Relaxed surfaces of RbSc3O5 (R32)

Miller indices refer to the conventional cell with roughly a = 5.5 Å, c = 29.1 Å. A slab's termination, or an adsorbate's site, needn't be the most stable one. Unless it was free, the lattice is the bulk crystal's, which may come from another functional.

A (0001) slab (40 O, 8 Rb and 24 Sc atoms), relaxed in r2SCAN:
72
Lattice="5.4524 0 0 0 9.4438 0 0 0 34.959" pbc="T T F"
O 5.448 0.169 7.947
Rb 2.76 8.336 7.911
Rb 5.41 3.002 8.155
Sc 5.45 0.021 9.787
O 4.395 7.82 10.35
O 4.557 1.731 10.437
O 1.709 3.134 10.407
O 4.61 4.636 10.405
O 1.86 6.402 10.374
O 1.954 9.381 10.368
Sc 2.729 4.736 11.075
Sc 5.451 6.332 11.106
Sc 2.721 1.567 11.204
Sc 2.719 7.917 11.583
Sc 0.004 3.123 11.653
O 3.485 3.178 12.649
O 1.03 4.858 12.629
O 3.737 6.139 12.615
O 3.54 0.144 12.727
O 1.028 1.598 12.746
O 0.81 7.756 12.686
Sc 5.43 0.008 13.686
Sc 2.75 4.72 13.985
Sc 0.031 6.306 13.997
Sc 2.694 1.567 14.083
O 4.658 7.887 15.001
O 1.674 0.118 15.07
O 4.497 1.44 15.053
O 4.507 4.809 15.09
O 1.778 6.181 15.103
O 1.975 3.192 15.16
Sc 0.011 3.107 15.529
Sc 2.719 7.913 15.455
Rb 5.437 9.442 17.325
O 2.727 7.916 17.447
O 0.001 3.101 17.512
Rb 2.737 4.723 17.482
Rb 0.011 6.295 17.477
Rb 2.711 1.576 17.634
Sc 2.737 7.911 19.43
Sc 5.445 3.104 19.504
O 4.701 7.826 19.798
O 1.771 0.134 19.906
O 4.4 1.456 19.889
O 4.504 4.837 19.856
O 1.781 6.209 19.869
O 1.932 3.131 19.958
Sc 5.42 0.007 20.876
Sc 2.757 4.711 20.962
Sc 0.024 6.298 20.974
Sc 2.704 1.566 21.273
O 0.814 1.43 22.232
O 3.754 9.42 22.213
O 3.536 3.262 22.273
O 1.011 4.879 22.344
O 3.756 6.159 22.33
O 0.758 7.84 22.31
Sc 2.731 7.895 23.306
Sc 5.445 3.101 23.376
Sc 5.447 0.007 23.755
Sc 2.725 4.685 23.853
Sc 0.003 6.282 23.884
O 1.83 9.287 24.522
O 4.68 1.637 24.591
O 1.668 3.198 24.609
O 4.586 4.616 24.585
O 1.883 6.382 24.554
O 4.435 7.883 24.552
Sc 2.724 1.553 25.172
Rb 2.684 8.016 26.804
O 2.722 1.405 27.012
Rb 0.034 2.681 27.048

A (10-11) slab (30 O, 6 Rb and 18 Sc atoms), relaxed in r2SCAN with the first 18 atoms held:
54
Lattice="5.4524 0 0 -2.7262 9.6586 0 0 0 29.3196" pbc="T T F"
Sc 0 1.397 12.621
O 1.795 2.357 12.609
O 3.76 0 12.851
O -0.932 7.301 13.094
Sc 2.726 8.261 13.082
Rb 2.726 4.819 13.651
O 4.43 2.575 13.928
Sc 2.726 1.276 14.236
O 0.846 0.239 14.297
O 1.954 7.59 14.842
Sc 0 7.179 14.856
O 0 5.214 15.181
O 1.954 2.838 15.52
Sc 0 3.249 15.505
O 3.572 0.531 16.064
Sc 2.726 9.152 16.126
O -1.023 7.853 16.434
Rb 2.726 5.609 16.711
O -0.428 8.757 7.219
Rb 0.513 3.816 7.827
O 4.737 1.411 7.93
Sc 2.961 0.705 8.018
O 1.711 6.234 8.51
Sc 0.247 7.517 8.525
O 1.791 1.761 9.267
Sc 0.018 0.709 9.642
O 0.953 9.127 9.597
O -0.886 7.013 10.073
Sc 2.699 6.32 10.186
O 2.797 4.452 10.755
O 4.702 2.094 10.855
Sc 2.742 2.529 10.872
O -1.856 9.466 11.429
Sc -0.018 8.391 11.514
O 1.676 7.129 11.733
Rb 0.013 4.794 11.761
Sc 2.741 2.193 17.249
O 4.542 3.151 17.26
O 1.081 0.798 17.498
Sc -0.034 9.035 17.701
O 1.75 8.045 17.854
O 1.694 3.528 18.389
Rb -0.072 5.67 18.445
O 3.677 1.008 18.844
Sc 0.043 2.266 18.957
O -0.965 8.52 19.607
Sc 2.528 7.914 19.729
O -0.961 3.585 20.109
Sc 2.578 3.843 20.139
O 2.394 5.938 20.212
Sc 2.765 0.41 20.483
O 1.635 2.078 20.659
O 1.481 8.833 21.116
Rb -0.069 6.477 21.711

A (12-35) slab (60 O, 12 Rb and 36 Sc atoms), relaxed in r2SCAN with the first 44 atoms held:
108
Lattice="10.036 0 0 1.4811 14.3494 0 0 0 27.1717" pbc="T T F"
Rb 4.657 4.699 11.636
Sc 6.909 7.574 11.62
O 6.774 2.832 11.86
O 9.015 0.82 11.996
Rb 3.898 1.669 12.121
Sc 3.127 13.144 12.137
O 2.2 8.379 12.153
O 7.835 14.108 12.186
Sc 1.345 10.22 12.3
O 10.036 11.966 12.407
O 1.781 5.479 12.536
Sc 8.067 4.347 12.706
O 5.018 12.948 12.73
Sc 10.524 7.201 12.754
O 9.576 9.12 12.936
O 7.28 10.841 12.882
O 1.275 2.173 13.061
Sc 7.21 1.328 13.16
Rb 4.657 9.878 13.34
Sc 6.909 12.753 13.324
O 6.774 8.011 13.564
O 9.015 5.999 13.699
Sc 1.646 3.974 13.84
Rb 3.898 6.849 13.824
O 6.354 4.938 13.89
O 2.2 13.559 13.857
Sc 9.9 1.05 14.004
O 8.555 2.796 14.111
O 1.781 10.659 14.239
O 3.537 3.778 14.434
Sc 8.067 9.526 14.41
Sc 10.524 12.38 14.458
O 5.799 1.671 14.586
O 9.576 14.3 14.64
O 1.275 7.352 14.765
Sc 7.21 6.507 14.864
Rb 3.176 0.708 15.043
Sc 5.428 3.583 15.027
O 6.774 13.19 15.268
O 9.015 11.179 15.403
Sc 1.646 9.153 15.544
Rb 3.898 12.028 15.528
O 0.719 4.389 15.56
O 6.354 10.118 15.593
O 1.842 1.027 7.837
Rb 4.524 4.511 7.985
Rb 7.158 13.704 8.155
Rb 5.962 8.245 8.284
O 8.456 6.884 8.535
O 3.483 12.231 8.592
Sc 2.459 13.811 8.76
O 7.074 3.957 8.865
O 3.209 9.292 9.127
Sc 2.8 1.691 9.308
O 4.754 1.965 9.381
O 7.637 0.672 9.456
Sc 2.171 10.977 9.509
Sc 8.31 5.221 9.647
Sc 9.457 8.19 9.632
O 11.066 12.79 9.635
O 2.81 6.036 9.71
Sc 6.695 2.294 9.879
Rb 5.497 11.15 10.246
O 8.153 12.097 10.189
O 1.959 3.164 10.311
O 10.502 9.894 10.268
Sc 3.175 7.874 10.44
O 7.818 8.946 10.443
O 1.701 0.371 10.586
Sc 1.367 5.094 10.637
O 10.065 6.692 10.757
Sc 9.463 13.529 10.781
O 9.479 3.908 11.004
O 5.06 7.738 11.046
Sc 0.363 2.069 11.207
O 7.287 5.677 11.26
Sc 8.676 10.656 11.387
O 2.856 11.308 11.429
O 8.507 7.972 15.732
O 0.397 1.623 15.863
Sc 9.966 6.298 15.861
Sc 9.048 3.263 15.972
Sc 6.611 0.199 16.095
O 5.633 6.681 16.088
O 8.13 5.108 16.336
O 3.574 8.926 16.268
O 11.265 12.788 16.516
Sc 5.532 8.571 16.657
Sc 7.069 11.707 16.769
O 5.491 3.928 16.955
Sc 9.959 0.263 17.189
O 7.999 1.814 17.154
O 10.731 9.637 17.233
Sc 9.818 11.429 17.244
Rb 2.632 3.404 17.35
O 8.567 13.125 17.368
Sc 6.697 5.639 17.717
O 10.071 6.937 17.72
Sc 8.748 8.469 17.67
O 5.011 1.103 17.798
O 5.476 12.418 17.8
O 1.763 0.327 18.003
O 8.199 10.433 17.956
Sc 6.404 2.654 18.147
O 6.856 7.697 18.123
Sc 5.111 14.15 18.36
Rb 2.287 8.018 18.709
O 6.881 4.245 19.114

A (11-20) slab (40 O, 8 Rb and 24 Sc atoms), relaxed in r2SCAN with the first 29 atoms held:
72
Lattice="9.4438 0 0 3.1479 9.5295 0 0 0 26.8047" pbc="T T F"
Sc 3.148 1.034 11.699
Sc 9.444 1.416 11.699
Sc 6.296 2.773 11.699
Rb 3.148 4.625 11.699
O 6.296 4.765 11.699
Rb 9.444 4.905 11.699
Sc 6.296 6.757 11.699
Sc 3.148 8.113 11.699
Sc 9.444 8.496 11.699
O 1.466 0 12.545
O 7.978 0 12.545
O 4.722 0 12.733
O 3.24 2.365 13.402
O 9.352 7.164 13.402
O 9.299 2.365 13.493
O 3.293 7.164 13.493
O 6.348 2.365 13.653
O 6.243 7.164 13.653
Sc 7.87 1.034 14.425
Sc 4.722 1.416 14.425
Sc 1.574 2.773 14.425
Rb 7.87 4.625 14.425
O 1.574 4.765 14.425
Rb 4.722 4.905 14.425
Sc 11.018 6.757 14.425
Sc 7.87 8.113 14.425
Sc 4.722 8.496 14.425
O 3.256 0 15.271
O 6.187 0 15.271
Rb 8.512 4.249 6.821
O 6.388 2.174 8.129
O 9.526 2.182 8.115
O 9.528 6.399 8.134
O 3.35 7.377 8.072
O 6.431 7.535 8.298
Rb 5.161 5.006 8.471
Sc 11.34 6.377 8.913
Sc 8.242 7.588 8.944
Sc 4.731 8.421 8.948
Sc 4.928 1.296 9.046
Sc 8.036 1.275 8.988
O 2.374 4.406 8.968
Sc 1.734 2.521 9.106
O 2.912 0.809 9.158
O 9.232 9.33 9.641
O 0.022 0.069 10.08
O 7.944 2.347 10.684
O 4.695 7.271 10.662
O 4.639 2.219 10.765
O 11.018 7.125 10.851
O 8.023 7.2 10.877
O 1.631 2.411 11.085
O 12.576 9.513 15.449
O 4.628 2.705 15.888
O 8.173 6.899 16.01
O 4.715 7.203 16.225
O 7.83 2.319 16.32
O 1.485 2.5 16.449
O 10.989 7.075 16.471
Sc 9.471 8.511 17.03
Sc 9.442 1.346 17.069
Sc 6.508 6.878 17.1
Sc 3.162 8.189 17.105
Sc 6.009 2.836 17.24
Sc 3.312 0.715 17.369
Rb 9.314 4.807 17.364
O 6.337 4.884 17.458
Rb 3.259 4.419 17.569
O 11.112 9.377 17.829
O 1.38 0.064 17.898
O 7.506 8.538 17.858
O 4.614 1.901 18.318

A (12-32) slab (60 O, 12 Rb and 36 Sc atoms), relaxed in r2SCAN with the first 42 atoms held:
108
Lattice="11.4214 0 0 -3.6129 12.1295 0 0 0 27.2043" pbc="T T F"
O 7.001 9.522 11.621
Rb 7.329 1.409 11.679
Sc 0.873 1.889 11.79
O 7.996 6.616 11.831
O 2.415 6.748 11.861
Sc 4.333 3.338 12.124
Rb 9.298 3.818 12.234
O -2.805 11.905 12.171
Sc 1.157 5.383 12.595
O -1.56 9.348 12.554
Sc 6.387 5.692 12.667
O 4.129 9.219 12.688
O -0.505 6.452 12.842
O 2.603 2.381 12.964
Sc 4.024 7.213 13.018
Sc -2.167 7.522 13.089
O 5.755 11.653 13.086
O 0.067 11.711 13.263
O 4.398 5.071 13.392
Rb 1.113 9.087 13.45
O 5.393 2.165 13.601
O -0.187 2.296 13.632
Sc 6.078 9.567 13.561
O 6.014 7.454 13.941
Sc -1.883 11.016 13.895
Rb 3.082 11.496 14.005
O 7.259 4.896 14.325
Sc 9.975 0.931 14.366
Sc 3.785 1.24 14.438
O 1.526 4.767 14.459
O 8.314 2.001 14.613
O 7.809 10.059 14.735
Sc 1.421 2.761 14.789
Sc 6.652 3.071 14.86
O 3.152 7.202 14.857
O 8.885 7.259 15.034
O 1.795 0.619 15.163
Rb 9.932 4.635 15.221
Sc 3.476 5.115 15.331
O -0.823 9.843 15.372
O 5.018 9.974 15.403
Sc 6.936 6.564 15.666
Rb 6.846 0.939 7.979
O 3.604 0.71 8.077
Rb 9.633 5.83 8.229
Rb 1.281 10.179 8.224
O 5.527 3.162 8.373
O -0.189 3.427 8.46
Sc 1.883 0.183 8.944
O 7.023 6.062 9.045
Sc 10.05 2.145 9.186
Sc 3.967 2.368 9.192
O 1.632 5.948 9.183
O 8.347 3.041 9.305
Sc 6.684 4.212 9.525
O 3.317 8.432 9.534
O 7.93 11.5 9.483
Sc 1.369 4.067 9.57
O 8.846 8.383 9.765
O 1.852 1.914 9.898
Sc 3.353 6.506 10.067
O -0.783 10.944 10.05
O 4.849 11.43 10.131
O 3.456 4.154 10.313
Sc 7.11 7.564 10.32
Rb 0.184 7.949 10.398
Sc 3.792 9.865 10.782
Sc -2.508 10.03 10.819
O 4.665 1.595 10.885
O 10.369 1.578 11.012
O 2.036 10.757 11.132
Sc 6.574 11.623 11.118
O 5.188 6.81 11.287
Sc 0.472 11.868 11.312
O 0.573 3.964 11.382
O 6.275 4.01 11.539
O 3.421 3.026 15.67
Rb 0.624 7.04 16.02
Sc 3.645 8.707 16.062
O 10.357 0.368 16.338
Sc -2.399 8.882 16.278
O 4.396 0.455 16.43
O 1.982 9.805 16.373
O 0.319 2.77 16.501
O 5.211 5.556 16.535
Sc 6.675 10.493 16.589
Sc 0.276 10.69 16.652
O 6.275 2.775 16.896
O 7.045 8.251 16.911
Sc 0.94 0.642 16.953
O 2.395 5.235 17.259
O -2.642 10.8 17.285
Sc 4.092 2.325 17.403
O 8.083 5.3 17.357
Rb 3.624 11.907 17.464
Rb 9.24 2.496 17.666
O -1.382 7.831 17.734
Sc 1.197 3.772 17.901
Sc 6.293 4.521 17.941
O 3.992 7.877 17.852
O 2.193 1.941 18.143
Sc 3.991 5.895 18.286
Sc 9.543 6.135 18.375
O 5.732 10.217 18.351
O -0.481 4.786 18.483
Sc 5.844 8.285 18.492
O 4.491 3.897 18.661
O 5.845 6.295 19.125

A (12-35) slab (60 O, 12 Rb and 36 Sc atoms), relaxed in r2SCAN with the first 44 atoms held:
108
Lattice="10.036 0 0 1.4811 14.3494 0 0 0 27.1717" pbc="T T F"
Rb 4.657 4.699 11.636
Sc 6.909 7.574 11.62
O 6.774 2.832 11.86
O 9.015 0.82 11.996
Rb 3.898 1.669 12.121
Sc 3.127 13.144 12.137
O 2.2 8.379 12.153
O 7.835 14.108 12.186
Sc 1.345 10.22 12.3
O 10.036 11.966 12.407
O 1.781 5.479 12.536
Sc 8.067 4.347 12.706
O 5.018 12.948 12.73
Sc 10.524 7.201 12.754
O 9.576 9.12 12.936
O 7.28 10.841 12.882
O 1.275 2.173 13.061
Sc 7.21 1.328 13.16
Rb 4.657 9.878 13.34
Sc 6.909 12.753 13.324
O 6.774 8.011 13.564
O 9.015 5.999 13.699
Sc 1.646 3.974 13.84
Rb 3.898 6.849 13.824
O 6.354 4.938 13.89
O 2.2 13.559 13.857
Sc 9.9 1.05 14.004
O 8.555 2.796 14.111
O 1.781 10.659 14.239
O 3.537 3.778 14.434
Sc 8.067 9.526 14.41
Sc 10.524 12.38 14.458
O 5.799 1.671 14.586
O 9.576 14.3 14.64
O 1.275 7.352 14.765
Sc 7.21 6.507 14.864
Rb 3.176 0.708 15.043
Sc 5.428 3.583 15.027
O 6.774 13.19 15.268
O 9.015 11.179 15.403
Sc 1.646 9.153 15.544
Rb 3.898 12.028 15.528
O 0.719 4.389 15.56
O 6.354 10.118 15.593
O 2.144 1.116 7.948
Rb 5.695 6.398 8.172
O 8.525 6.862 8.572
Rb 6.552 13.781 8.616
Sc 2.987 2.563 8.764
O 3.663 12.305 8.816
O 7.232 4.029 8.855
Sc 2.731 13.945 8.95
O 3.068 9.317 9.136
O 7.49 0.709 9.462
O 4.717 2.216 9.483
Sc 2.178 11.079 9.531
Sc 9.462 8.233 9.616
O 11.158 12.929 9.577
Sc 8.436 5.239 9.717
O 2.845 6.014 9.718
Sc 6.689 2.406 9.838
Rb 5.574 10.61 9.84
O 8.162 12.111 10.18
O 1.921 3.19 10.274
O 10.486 9.963 10.309
Sc 3.166 7.89 10.412
O 7.865 8.929 10.51
Sc 1.385 5.119 10.643
Sc 9.465 13.57 10.677
O 1.614 0.351 10.821
O 10.103 6.725 10.769
O 9.513 3.935 11.103
O 5.042 7.742 11.089
Sc 0.427 2.017 11.193
O 7.301 5.678 11.286
Sc 8.679 10.689 11.366
O 2.843 11.285 11.464
Sc 9.916 6.275 15.782
O 8.474 7.969 15.771
O 0.376 1.596 15.931
Sc 6.633 0.198 16.03
Sc 9.027 3.243 15.962
O 5.615 6.681 16.138
O 8.109 5.081 16.336
O 3.62 8.966 16.406
O 11.292 12.734 16.626
Sc 5.652 8.577 16.689
Sc 7.035 11.716 16.757
O 5.414 3.942 16.98
O 7.919 1.794 17.14
Sc 9.885 0.235 17.224
Sc 9.749 11.422 17.228
Rb 2.873 6.454 17.35
O 10.776 9.683 17.257
Rb 2.515 3.041 17.359
O 8.53 13.133 17.376
O 10.146 6.903 17.631
Sc 6.722 5.618 17.731
Sc 8.846 8.428 17.693
O 4.853 1.143 17.933
O 8.156 10.396 17.927
O 5.389 12.33 17.873
O 1.681 0.241 18.134
Sc 6.329 2.646 18.149
O 6.924 7.662 18.156
Sc 5.051 14.111 18.417
Rb 3.028 10.711 18.546
O 6.876 4.211 19.116

A (10-10) slab (70 O, 14 Rb and 42 Sc atoms), relaxed in r2SCAN:
126
Lattice="5.4524 0 0 0 28.5884 0 0 0 25.6332" pbc="T T F"
Rb 1.963 23.395 6.796
O 4.974 28.579 7.067
Rb 0.03 5.13 7.496
O 1.624 25.857 7.93
O 1.435 7.273 7.969
O 1.752 12.149 7.986
Sc 5.379 12.664 7.975
O 5.192 14.57 7.991
O 4.309 18.436 8.135
O 1.65 21.147 8.13
Sc 0.036 1.434 8.231
O 3.628 9.493 8.159
Sc 0.155 27.121 8.154
O 1.709 2.37 8.348
Sc 5.372 8.553 8.307
Sc 5.258 16.629 8.264
O 1.653 17.06 8.386
Sc 0.129 19.902 8.574
Rb 2.601 14.549 9.203
O 4.423 7.048 9.31
Sc 2.634 8.105 9.394
Sc 2.679 11.016 9.363
O 1.036 9.561 9.55
O 0.819 28.575 9.509
O 4.31 2.265 9.626
Rb 2.661 4.711 9.559
O 4.492 11.966 9.578
Sc 2.604 25.596 9.597
O 4.423 26.437 9.595
O 4.581 21.215 9.725
O 2.713 23.652 9.717
Sc 2.771 17.921 9.794
Sc 2.618 21.623 9.779
Sc 2.526 1.262 9.868
O 4.409 16.597 10.079
O 0.985 19.14 10.172
Rb 5.38 23.804 10.692
O 3.588 9.469 10.945
O 1.731 11.864 11.002
O 5.297 4.743 11.108
Sc 5.373 6.74 11.088
O 1.866 7.126 11.07
Sc 5.418 10.643 11.075
Rb 5.438 14.221 11.184
O 1.531 26.245 11.199
Sc 5.278 27.531 11.234
O 1.805 2.413 11.322
Sc 5.287 2.839 11.32
O 1.807 16.72 11.276
O 3.447 0.062 11.393
Sc 0.024 17.634 11.458
O 3.767 19.066 11.466
Sc 5.397 20.467 11.535
O 1.712 21.458 11.569
Sc 2.687 8.532 12.588
O 4.699 11.9 12.56
O 4.369 26.194 12.572
O 4.336 7.105 12.726
O 0.791 9.488 12.671
Sc 2.74 12.34 12.672
Sc 2.575 27.169 12.654
O 0.888 0 12.817
Rb 2.631 4.944 12.831
O 2.736 14.294 12.817
Rb 2.631 23.644 12.802
O 4.336 21.483 12.907
Sc 2.575 1.42 12.979
Sc 2.74 16.249 12.961
O 0.791 19.101 12.962
Sc 2.687 20.057 13.046
O 4.369 2.394 13.061
O 4.699 16.688 13.073
O 1.712 7.13 14.064
Sc 5.397 8.122 14.098
O 3.767 9.522 14.168
Sc 0.024 10.954 14.175
O 3.447 28.527 14.241
Sc 5.287 25.75 14.313
O 1.805 26.175 14.312
Sc 5.278 1.057 14.399
O 1.531 2.344 14.434
O 1.807 11.869 14.357
Rb 5.438 14.367 14.449
Sc 5.373 21.849 14.545
O 5.297 23.845 14.526
O 1.731 16.725 14.631
Sc 5.418 17.945 14.558
O 1.866 21.462 14.563
O 3.588 19.12 14.688
Rb 5.38 4.785 14.941
O 0.985 9.449 15.462
O 4.409 11.992 15.554
Sc 2.771 10.667 15.84
Sc 2.526 27.327 15.765
O 2.713 4.936 15.916
Sc 2.618 6.966 15.854
O 4.581 7.373 15.908
O 4.423 2.151 16.038
Sc 2.604 2.992 16.036
O 4.31 26.323 16.007
O 0.819 0.013 16.124
O 4.492 16.622 16.055
O 1.036 19.028 16.083
Rb 2.661 23.878 16.074
Sc 2.634 20.483 16.239
Sc 2.679 17.572 16.27
O 4.423 21.54 16.323
Rb 2.601 14.039 16.43
Sc 0.129 8.686 17.059
O 1.653 11.528 17.247
Sc 5.372 20.035 17.326
O 1.709 26.219 17.285
Sc 5.258 11.96 17.37
Sc 0.036 27.155 17.403
Sc 0.155 1.467 17.48
O 1.65 7.441 17.503
O 4.309 10.153 17.498
O 3.628 19.095 17.474
O 5.192 14.019 17.642
O 1.752 16.44 17.647
O 1.624 2.732 17.703
Sc 5.379 15.925 17.658
O 1.435 21.315 17.664
Rb 0.03 23.459 18.137
O 4.974 0.009 18.566
Rb 1.963 5.193 18.838

A (02-21) slab (50 O, 10 Rb and 30 Sc atoms), relaxed in r2SCAN with the first 33 atoms held:
90
Lattice="5.4524 0 0 -2.7262 19.1238 0 0 0 27.6304" pbc="T T F"
O 1.034 9.368 11.729
Sc 2.726 10.779 11.846
O -0.932 11.713 12.068
Rb 2.726 14.256 12.133
O -1.023 16.5 12.411
Sc 2.726 17.835 12.428
O 0.846 18.856 12.622
O 1.954 2.102 12.656
Sc 0 2.504 12.742
O 0 4.489 12.906
Sc 0 6.475 13.07
O 1.954 6.877 13.156
O 3.572 9.247 13.19
Sc 0 10.268 13.383
O 1.704 11.603 13.401
Rb 0 13.847 13.678
O 1.795 16.39 13.743
Sc 0 17.324 13.966
O -1.692 18.735 14.082
Sc 2.726 1.023 14.199
O 4.521 1.957 14.421
Rb 2.726 4.5 14.486
O 4.43 6.744 14.764
Sc 2.726 8.078 14.781
O 0.846 9.1 14.975
O -0.772 11.47 15.009
Sc 2.726 11.872 15.095
O 2.726 13.857 15.259
Sc 2.726 15.842 15.423
O -0.772 16.244 15.508
O 0.846 18.615 15.543
Sc 0 0.512 15.736
O 1.704 1.847 15.754
O 4.557 2.772 7.991
Sc 2.695 3.192 7.975
O 2.468 5.063 8.1
Sc 2.542 7.178 8.406
O 1.61 8.982 8.393
Rb 3.041 14.069 8.444
O -1.063 7.599 8.532
O -1.037 11.733 8.665
Sc 2.912 10.422 8.906
O -1.23 16.548 9.041
Rb -0.148 5.125 9.276
O 4.042 0.092 9.356
Sc -0.162 1.652 9.447
O 1.816 2.218 9.47
Sc 2.724 17.736 9.489
Sc 0.069 8.375 10.016
O 1.928 11.713 10.142
O 1.687 7.008 10.192
Sc -0.043 12.162 10.303
O 3.703 9.515 10.447
O -0.066 14.15 10.567
Sc -0.131 16.097 10.623
O 1.823 16.665 10.813
O -1.798 18.933 10.806
Sc 2.756 0.882 10.986
O 4.385 2.273 11.055
Rb 2.647 4.555 11.259
O -0.911 7.008 11.387
Sc 2.762 7.942 11.656
O 1.848 6.711 16.171
Sc 0.029 7.599 16.196
O 3.8 9.014 16.32
Rb 0.025 4.192 16.539
Sc 0.002 10.473 16.64
O 1.772 11.421 16.829
Rb -0.025 13.802 16.954
Sc -0.026 17.301 17.035
O 1.735 16.186 17.146
O 4.591 1.532 17.426
O -1.801 18.461 17.384
Sc 2.732 2.321 17.465
O 2.786 4.254 17.676
O -0.766 6.502 17.726
O 0.862 8.892 17.844
Sc 2.874 9.697 17.944
Sc 2.672 6.295 17.978
O -1.176 11.186 18.081
O -0.828 16.071 18.44
Sc 2.91 16.922 18.601
Sc 0.254 0.699 18.831
Rb 2.7 13.073 18.866
O 1.812 1.804 19.12
Sc -0.049 7.667 19.143
O 3.511 8.359 19.247
O 1.385 6.341 19.531
O 2.321 18.287 19.808
Rb 2.04 4.047 20.578

A (02-21) slab (80 O, 16 Rb and 48 Sc atoms), relaxed in r2SCAN with the first 31 atoms held:
144
Lattice="5.4524 0 0 -2.7262 19.1238 0 0 0 34.6892" pbc="T T F"
O 2.726 13.857 15.259
Sc 2.726 15.842 15.423
O -0.772 16.244 15.508
O 0.846 18.615 15.543
Sc 0 0.512 15.736
O 1.704 1.847 15.754
Rb 0 4.091 16.031
O 1.795 6.634 16.096
Sc 0 7.568 16.319
O 3.76 8.979 16.435
Sc 0 10.39 16.552
O 1.795 11.324 16.774
Rb 0 13.867 16.839
O 1.704 16.111 17.117
Sc 0 17.446 17.134
O -1.88 18.467 17.327
O 4.68 1.714 17.362
Sc 2.726 2.116 17.448
O 2.726 4.101 17.612
Sc 2.726 6.086 17.775
O -0.772 6.488 17.861
O 0.846 8.858 17.896
Sc 2.726 9.88 18.089
O -1.023 11.214 18.107
Rb 2.726 13.458 18.384
O -0.932 16.001 18.449
Sc 2.726 16.935 18.671
O 1.034 18.347 18.788
Sc 0 0.634 18.905
O 1.795 1.568 19.127
Rb 0 4.111 19.192
O 4.585 2.771 8.012
Sc 2.727 3.182 7.977
O 2.501 5.068 8.117
Rb 3.265 14.075 8.184
Sc 2.567 7.162 8.452
O 1.616 8.963 8.462
O -1.042 7.593 8.579
O -1.03 11.681 8.66
Sc 2.913 10.409 8.987
O -1.298 16.533 9.015
Rb -0.117 5.117 9.249
O 4.035 0.118 9.354
Sc -0.134 1.65 9.487
O 1.839 2.24 9.467
Sc 2.682 17.745 9.527
Sc 0.1 8.374 10.044
O 1.718 6.992 10.248
O 1.93 11.702 10.202
Sc -0.047 12.148 10.297
O 3.742 9.504 10.515
O -0.103 14.136 10.491
Sc -0.186 16.099 10.593
O 1.742 16.68 10.822
O -1.795 18.943 10.785
Sc 2.753 0.858 10.978
O 4.418 2.313 11.083
Rb 2.661 4.522 11.229
O -0.874 6.993 11.435
Sc 2.801 7.938 11.69
O 1.094 9.37 11.764
Rb 2.633 14.211 11.815
Sc 2.722 10.779 11.953
O -0.937 11.72 12.069
O -1.082 16.483 12.368
Sc 2.687 17.803 12.526
O 1.946 2.042 12.573
O 0.85 18.869 12.619
Sc 0.018 2.535 12.775
O 0.083 4.471 13.031
Sc 0.06 6.458 13.09
O 2.006 6.877 13.215
O 3.563 9.286 13.271
Sc 0 10.274 13.384
O 1.679 11.646 13.421
Rb -0.06 13.85 13.616
O 1.78 16.396 13.741
Sc -0.032 17.299 13.941
O -1.698 18.715 14.074
Sc 2.732 1.019 14.186
O 4.516 1.943 14.42
Rb 2.751 4.511 14.46
O 4.45 6.75 14.767
Sc 2.729 8.084 14.812
O 0.844 9.106 14.988
O -0.771 11.478 15.019
Sc 2.729 11.887 15.105
O 1.686 6.366 19.455
Sc 0.002 7.694 19.469
O 3.573 8.708 19.696
O 1.937 11.05 19.756
Sc -0.021 11.471 19.828
O -0.002 13.425 19.867
Sc 0.033 15.385 20.055
O 1.969 15.835 20.202
O -1.873 18.241 20.213
Sc 2.731 0.143 20.466
O 4.446 1.464 20.48
Rb 2.72 3.671 20.774
O 4.511 6.22 20.786
Sc 2.741 7.2 20.956
O 1.022 8.583 21.176
Sc 2.676 10.016 21.331
O -0.953 10.916 21.546
Rb 2.782 13.504 21.735
O -0.991 15.749 21.688
Sc 2.752 17.049 21.77
O 0.927 18.149 22.011
O 1.949 1.361 22.097
Sc -0.02 1.683 22.219
O -0.059 3.686 22.329
Sc -0.038 5.631 22.452
O 1.937 6.031 22.498
O 3.569 8.393 22.591
Sc -0.055 9.514 22.785
O 1.676 10.794 22.932
O 1.873 15.703 23.206
Sc 0.051 16.582 23.17
O -1.637 18.004 23.318
Sc 2.714 0.322 23.718
Rb 0.065 13.111 23.825
O 4.49 1.247 23.957
Rb 2.719 3.649 24.027
Sc 2.655 7.086 24.027
O 4.422 5.991 24.188
O 0.917 8.275 24.452
O -0.9 10.464 24.535
Sc 2.724 11.28 24.615
O -0.774 15.481 24.656
O 2.816 13.232 24.79
O 0.836 17.837 24.862
Sc 2.666 15.294 25.039
Sc -2.605 18.628 24.955
O 1.527 0.955 25.181
O 1.84 5.837 25.452
Sc 0.153 6.734 25.629
Sc 0.257 9.613 25.904
Rb 0.026 2.935 25.951
Sc -0.088 16.595 26.126
O 1.759 10.8 26.245
O -2.028 17.181 26.206
O 1.295 15.258 26.548
O -0.396 8.085 26.882
Rb 2.059 13.033 27.683
